Relaxed structures: I4/mmm La2BiO2(101) on P42/mnm SnO2(100)

2 cells of La2BiO2(101) on 4 of SnO2(100), with [010] along [01-2]; the film is strained by +4.7% and −2.4% in the plane and −0.5% along its normal. The learned potential PET-MAD placed the film on the substrate, for up to three pairs of terminations. DFT then relaxed up to 6 Å on each side of the interface, with the rest of the substrate held and the rest of the film rigid, and the same atoms of each slab alone.

The interface (6 Bi, 12 La, 76 O and 32 Sn atoms), relaxed in r2SCAN+rVV10:
126
Lattice="6.4097 4.7519 0 -6.4097 4.7519 0 0 0 43.2" pbc="T T F"
O -0.001 1.725 6.764
O -3.206 6.477 6.764
O -0.001 6.477 6.764
O 3.204 6.477 6.764
Sn -1.603 2.321 7.799
Sn 1.601 2.321 7.799
Sn -1.604 7.073 7.799
Sn 1.601 7.073 7.799
O -3.205 3.425 8.658
O 0 3.425 8.658
O 3.205 3.425 8.658
O 0 8.177 8.658
O -4.809 5.725 9.316
O -1.604 5.725 9.316
O 1.601 5.725 9.316
O 4.806 5.725 9.316
Sn -0.001 0.005 10.2
Sn -3.206 4.757 10.2
Sn -0.001 4.757 10.2
Sn 3.203 4.757 10.2
O -4.809 3.822 11.108
O -1.604 3.822 11.108
O 1.601 3.822 11.108
O 4.806 3.822 11.108
O 0 1.451 11.66
O -3.205 6.203 11.66
O 0 6.203 11.66
O 3.205 6.203 11.66
Sn -1.602 2.376 12.572
Sn 1.602 2.376 12.572
Sn -1.602 7.128 12.572
Sn 1.602 7.128 12.572
O -3.205 3.299 13.496
O 0 3.3 13.496
O 3.205 3.299 13.496
O 0 8.052 13.496
O -4.807 5.676 14.025
O -1.602 5.676 14.025
O 1.602 5.675 14.025
O 4.807 5.676 14.025
Sn 0 0 14.948
Sn -3.205 4.752 14.948
Sn 0 4.752 14.948
Sn 3.205 4.752 14.948
O -4.807 3.828 15.872
O -1.602 3.828 15.872
O 1.602 3.828 15.872
O 4.807 3.828 15.872
O 0 1.452 16.401
O -3.205 6.204 16.401
O 0 6.204 16.401
O 3.205 6.204 16.401
Sn -1.602 2.376 17.324
Sn 1.602 2.376 17.324
Sn -1.602 7.128 17.324
Sn 1.602 7.128 17.324
O -3.205 3.299 18.248
O 0 3.3 18.248
O 3.205 3.299 18.248
O 0 8.052 18.248
O -4.807 5.676 18.777
O -1.602 5.676 18.777
O 1.602 5.675 18.777
O 4.807 5.676 18.777
Sn 0 0 19.7
Sn -3.205 4.752 19.7
Sn 0 4.752 19.7
Sn 3.205 4.752 19.7
O -4.812 3.807 20.622
O -1.602 3.837 20.623
O 4.802 3.814 20.619
O 1.603 3.855 20.633
O -0.032 6.176 21.146
O 0.031 1.461 21.177
O -3.249 6.199 21.164
O 3.227 6.187 21.15
Sn 1.6 7.05 22.039
Sn -1.578 2.405 22.076
Sn 1.599 2.46 22.113
Sn -1.649 7.08 22.058
O -0.027 7.988 22.919
O -3.23 3.269 22.954
O 3.228 3.331 23.044
O -0.005 3.348 23.057
O 1.527 5.645 23.546
O 4.852 5.668 23.465
O -1.654 5.723 23.625
O -4.757 5.822 23.615
Sn -6.337 4.717 24.198
Sn -3.185 4.651 24.468
Sn 3.176 4.878 24.5
Sn -0.056 4.765 24.653
O -4.827 3.833 25.263
O -1.661 3.666 25.384
O -0.118 6.407 25.922
O 5.62 4.741 25.985
O 1.065 3.959 26.128
O -3.22 5.632 26.342
La -1.894 7.414 26.794
La -5.3 5.175 27.233
La -1.934 3.692 27.76
La 1.29 5.744 27.753
O -4.226 3.359 28.215
O -0.979 5.689 28.369
Bi 4.662 4.713 29.527
Bi 2.083 2.61 29.56
O -2.121 3.874 30.242
O 1.089 6.292 30.252
La -4.408 3.613 30.672
La -1.214 6.038 30.688
La -1.061 2.529 31.961
La 2.144 4.905 31.961
O -0.185 4.667 32.267
O 3.02 7.043 32.267
Bi -3.978 6.216 33.494
Bi -0.773 8.592 33.494
O -1.401 2.972 34.225
O 1.804 5.348 34.225
La -0.527 5.125 34.632
La 2.678 7.501 34.632
La -0.463 1.775 36.018
La 2.742 4.152 36.018
O 0.492 3.822 36.256
O 3.696 6.198 36.256
Bi -3.477 5.554 36.407
Bi -0.272 7.93 36.407

The strained slab of I4/mmm La2BiO2(101) alone (6 Bi, 12 La and 12 O atoms), relaxed in r2SCAN+rVV10:
30
Lattice="6.4097 4.7519 0 -6.4097 4.7519 0 0 0 23.04" pbc="T T F"
O -3.209 4.937 6.663
O -0.004 7.313 6.663
La -5.452 4.613 7.128
La -2.248 6.989 7.128
La -2.099 3.475 8.251
La 1.106 5.851 8.251
O -1.199 5.605 8.571
O 2.006 7.981 8.571
Bi 1.335 2.466 9.259
Bi 4.539 4.841 9.26
O -2.466 3.988 10.46
O 0.738 6.364 10.46
La -4.774 3.746 10.902
La -1.569 6.122 10.903
La -1.313 2.481 11.998
La 1.892 4.857 11.998
O -0.437 4.619 12.303
O 2.767 6.995 12.303
Bi -4.23 6.168 13.531
Bi -1.025 8.544 13.531
O -1.653 2.924 14.261
O 1.552 5.3 14.261
La -0.779 5.076 14.668
La 2.426 7.452 14.668
La -0.715 1.727 16.054
La 2.49 4.103 16.054
O 0.239 3.774 16.292
O 3.444 6.15 16.292
Bi -3.729 5.505 16.443
Bi -0.525 7.881 16.443

The interface (6 Bi, 12 La, 76 O and 32 Sn atoms), relaxed in r2SCAN+rVV10:
126
Lattice="6.4097 4.7519 0 -6.4097 4.7519 0 0 0 44.8" pbc="T T F"
O -0.001 1.725 6.821
O -3.206 6.477 6.821
O -0.001 6.477 6.821
O 3.204 6.477 6.821
Sn -1.603 2.321 7.855
Sn 1.601 2.321 7.855
Sn -1.604 7.073 7.855
Sn 1.601 7.073 7.855
O -3.205 3.425 8.714
O 0 3.425 8.714
O 3.205 3.425 8.714
O 0 8.177 8.714
O -4.809 5.725 9.372
O -1.604 5.725 9.372
O 1.601 5.725 9.372
O 4.806 5.725 9.372
Sn -0.001 0.005 10.257
Sn -3.206 4.757 10.257
Sn -0.001 4.757 10.257
Sn 3.203 4.757 10.257
O -4.809 3.822 11.164
O -1.604 3.822 11.164
O 1.601 3.822 11.164
O 4.806 3.822 11.164
O 0 1.451 11.716
O -3.205 6.203 11.716
O 0 6.203 11.716
O 3.205 6.203 11.716
Sn -1.602 2.376 12.629
Sn 1.602 2.376 12.629
Sn -1.602 7.128 12.629
Sn 1.602 7.128 12.629
O -3.205 3.299 13.552
O 0 3.3 13.552
O 3.205 3.299 13.552
O 0 8.052 13.552
O -4.807 5.676 14.081
O -1.602 5.676 14.081
O 1.602 5.675 14.081
O 4.807 5.676 14.081
Sn 0 0 15.005
Sn -3.205 4.752 15.005
Sn 0 4.752 15.005
Sn 3.205 4.752 15.005
O -4.807 3.828 15.928
O -1.602 3.828 15.928
O 1.602 3.828 15.928
O 4.807 3.828 15.928
O 0 1.452 16.457
O -3.205 6.204 16.457
O 0 6.204 16.457
O 3.205 6.204 16.457
Sn -1.602 2.376 17.381
Sn 1.602 2.376 17.381
Sn -1.602 7.128 17.381
Sn 1.602 7.128 17.381
O -3.205 3.299 18.304
O 0 3.3 18.304
O 3.205 3.299 18.304
O 0 8.052 18.304
O -4.807 5.676 18.833
O -1.602 5.676 18.833
O 1.602 5.675 18.833
O 4.807 5.676 18.833
Sn 0 0 19.757
Sn -3.205 4.752 19.757
Sn 0 4.752 19.757
Sn 3.205 4.752 19.757
O -4.807 3.844 20.674
O -1.596 3.834 20.692
O 1.601 3.823 20.702
O 4.801 3.838 20.694
O -0.015 6.216 21.195
O 3.217 6.202 21.208
O 0.01 1.418 21.259
O -3.211 6.175 21.257
Sn -1.597 2.373 22.127
Sn -1.605 7.13 22.132
Sn 1.597 7.144 22.085
Sn 1.606 2.353 22.165
O -3.2 3.32 23.037
O -0.006 8.088 23.047
O 0.013 3.288 23.103
O 3.194 3.308 23.103
O 1.575 5.716 23.507
O -1.609 5.788 23.682
O 4.822 5.788 23.698
O -4.794 5.783 23.817
Sn -0.011 4.748 24.494
Sn 3.188 4.805 24.454
Sn -3.191 4.644 24.564
Sn 0.006 9.406 24.581
O -4.791 3.742 25.519
O -1.553 4.083 25.631
O 4.716 4.073 25.626
O 1.614 4.659 25.786
La 1.402 6.878 27.451
O 3.483 6.196 27.913
La 4.281 4.071 28.036
O 0.118 8.696 28.011
Bi -1.872 5.326 28.122
Bi 0.758 3.518 28.435
La -2.224 2.507 29.821
La -5.41 4.987 29.779
O 1.863 7.55 29.987
O 5.023 5.072 30.12
Bi -2.076 5.983 31.173
Bi 1.134 3.602 31.405
O 3.699 6.678 32.117
O 0.524 9.097 32.074
La 1.387 6.943 32.229
La 4.596 4.524 32.338
La -1.63 3.365 33.576
La -4.835 5.741 33.576
O -0.745 1.223 34.042
O -3.95 3.599 34.042
Bi 1.935 4.553 35.415
Bi -1.27 6.929 35.415
O -1.952 2.929 35.966
O -5.156 5.305 35.966
La -1.053 0.795 36.277
La -4.258 3.171 36.277
La 2.249 1.859 37.493
La -0.956 4.235 37.493
O 0.016 2.206 37.92
O -3.189 4.582 37.92

The strained slab of I4/mmm La2BiO2(101) alone (6 Bi, 12 La and 12 O atoms), relaxed in r2SCAN+rVV10:
30
Lattice="6.4097 4.7519 0 -6.4097 4.7519 0 0 0 23.04" pbc="T T F"
Bi 0.918 3.781 6.64
Bi -2.287 6.157 6.64
O 3.35 6.79 6.746
O 0.145 9.166 6.746
La 4.309 4.745 7.01
La 1.104 7.121 7.01
La 1.145 0.941 8.395
La -2.06 3.317 8.395
O -1.197 1.15 8.806
O -4.402 3.526 8.806
Bi 1.422 4.456 9.501
Bi -1.782 6.832 9.501
O -2.385 2.876 10.734
O -5.59 5.253 10.734
La 4.903 5.467 11.098
La 1.698 7.843 11.098
La 1.964 2.013 12.096
La -1.241 4.389 12.096
O -0.355 2.246 12.563
O -3.56 4.622 12.563
Bi 2.325 5.576 13.936
Bi -0.88 7.952 13.936
O 1.643 1.576 14.487
O -1.562 3.952 14.487
La -0.664 1.819 14.798
La -3.868 4.194 14.798
La 2.638 2.882 16.014
La -0.567 5.258 16.014
O 0.405 3.23 16.44
O -2.799 5.606 16.44
